Relaxed crystal structures

Cs2NaInSb2 (Ibam), relaxed in r2SCAN+rVV10:
{"group": "Ibam", "cell": {"a": 7.373, "b": 17.144, "c": 7.319}, "sites": [["In", "4a", 0, 0, 0.25], ["Na", "4b", 0.5, 0, 0.25], ["Sb", "8j", 0.2185, 0.0936, 0], ["Cs", "8j", 0.7342, 0.172, 0]]}

Cs6InSb3 (P21/m), relaxed in r2SCAN+rVV10:
{"group": "P2_1/m", "cell": {"a": 10.958, "b": 6.524, "c": 12.858, "beta": 101.23}, "sites": [["In", "2e", 0.1727, 0.25, 0.2788], ["Sb", "2e", 0.2906, 0.25, 0.491], ["Sb", "2e", 0.3159, 0.25, 0.119], ["Sb", "2e", 0.9158, 0.25, 0.2294], ["Cs", "2e", 0.4054, 0.75, 0.6362], ["Cs", "2e", 0.3714, 0.75, 0.9838], ["Cs", "2e", 0.7376, 0.75, 0.2134], ["Cs", "2e", 0.0396, 0.75, 0.0759], ["Cs", "2e", 0.3802, 0.75, 0.328], ["Cs", "2e", 0.0517, 0.75, 0.4496]]}

Cs2InSb2 (Cmcm), relaxed in r2SCAN+rVV10:
{"group": "Cmcm", "cell": {"a": 9.116, "b": 17.37, "c": 11.289}, "sites": [["Cs", "8e", 0.2195, 0, 0], ["Cs", "8f", 0, 0.291, 0.0441], ["In", "8g", 0.2253, 0.6726, 0.25], ["Sb", "4c", 0, 0.0999, 0.25], ["Sb", "4c", 0, 0.5637, 0.25], ["Sb", "8g", 0.1544, 0.8276, 0.25]]}

Cs3In2Sb3 (Cmcm), relaxed in r2SCAN+rVV10:
{"group": "Cmcm", "cell": {"a": 14.51, "b": 8.468, "c": 11.546}, "sites": [["Cs", "4a", 0, 0, 0], ["Cs", "8e", 0.3502, 0, 0], ["In", "8g", 0.3311, 0.3388, 0.25], ["Sb", "4c", 0, 0.6744, 0.25], ["Sb", "8g", 0.165, 0.1704, 0.25]]}

Cs4In2BiSb3 (Cmcm), relaxed in r2SCAN+rVV10:
{"group": "Cmcm", "cell": {"a": 9.195, "b": 17.233, "c": 11.352}, "sites": [["Cs", "8e", 0.2138, 0, 0], ["Cs", "8f", 0, 0.2916, 0.0442], ["In", "8g", 0.2257, 0.6721, 0.25], ["Sb", "4c", 0, 0.1006, 0.25], ["Bi", "4c", 0, 0.557, 0.25], ["Sb", "8g", 0.1534, 0.828, 0.25]]}

Cs2InSb2 (Pnma), relaxed in r2SCAN+rVV10:
{"group": "Pnma", "cell": {"a": 16.459, "b": 11.278, "c": 9.531}, "sites": [["In", "4c", 0.8126, 0.25, 0.7881], ["In", "4c", 0.5873, 0.25, 0.6233], ["Sb", "4c", 0.9343, 0.25, 0.9904], ["Sb", "4c", 0.6505, 0.25, 0.8896], ["Sb", "4c", 0.8496, 0.25, 0.505], ["Sb", "4c", 0.6895, 0.25, 0.3963], ["Cs", "8d", 0.7211, 0.9606, 0.6332], ["Cs", "8d", 0.9739, 0.9573, 0.7109]]}

CsRbInSb2 (Pnma), relaxed in r2SCAN+rVV10:
{"group": "Pnma", "cell": {"a": 16.394, "b": 11.15, "c": 9.402}, "sites": [["In", "4c", 0.8122, 0.25, 0.7945], ["In", "4c", 0.5866, 0.25, 0.6308], ["Sb", "4c", 0.9367, 0.25, 0.996], ["Sb", "4c", 0.6489, 0.25, 0.9005], ["Sb", "4c", 0.8506, 0.25, 0.5079], ["Sb", "4c", 0.6886, 0.25, 0.3998], ["Cs", "8d", 0.7184, 0.9609, 0.6405], ["Rb", "8d", 0.9691, 0.959, 0.7185]]}

Cs4TlInSb4 (Pnma), relaxed in r2SCAN+rVV10:
{"group": "Pnma", "cell": {"a": 16.534, "b": 11.26, "c": 9.526}, "sites": [["Tl", "4c", 0.8128, 0.25, 0.7879], ["In", "4c", 0.5869, 0.25, 0.6202], ["Sb", "4c", 0.9355, 0.25, 0.9965], ["Sb", "4c", 0.6469, 0.25, 0.888], ["Sb", "4c", 0.8491, 0.25, 0.4985], ["Sb", "4c", 0.6892, 0.25, 0.393], ["Cs", "8d", 0.7221, 0.9617, 0.6298], ["Cs", "8d", 0.9738, 0.9603, 0.7103]]}

CsRbInSb2 (Pnma), relaxed in r2SCAN+rVV10:
{"group": "Pnma", "cell": {"a": 16.254, "b": 10.9, "c": 9.495}, "sites": [["In", "4c", 0.8135, 0.25, 0.7851], ["In", "4c", 0.5887, 0.25, 0.6003], ["Sb", "4c", 0.9298, 0.25, 0.9996], ["Sb", "4c", 0.6479, 0.25, 0.8724], ["Sb", "4c", 0.8556, 0.25, 0.5038], ["Sb", "4c", 0.6977, 0.25, 0.3782], ["Rb", "8d", 0.7276, 0.9651, 0.6093], ["Cs", "8d", 0.9776, 0.9601, 0.7087]]}

CsRbInSb2 (Cmcm), relaxed in r2SCAN+rVV10:
{"group": "Cmcm", "cell": {"a": 9.137, "b": 16.524, "c": 11.049}, "sites": [["Rb", "8e", 0.2181, 0, 0], ["Cs", "8f", 0, 0.2954, 0.0492], ["In", "8g", 0.2245, 0.6657, 0.25], ["Sb", "4c", 0, 0.0892, 0.25], ["Sb", "4c", 0, 0.5497, 0.25], ["Sb", "8g", 0.1535, 0.8287, 0.25]]}
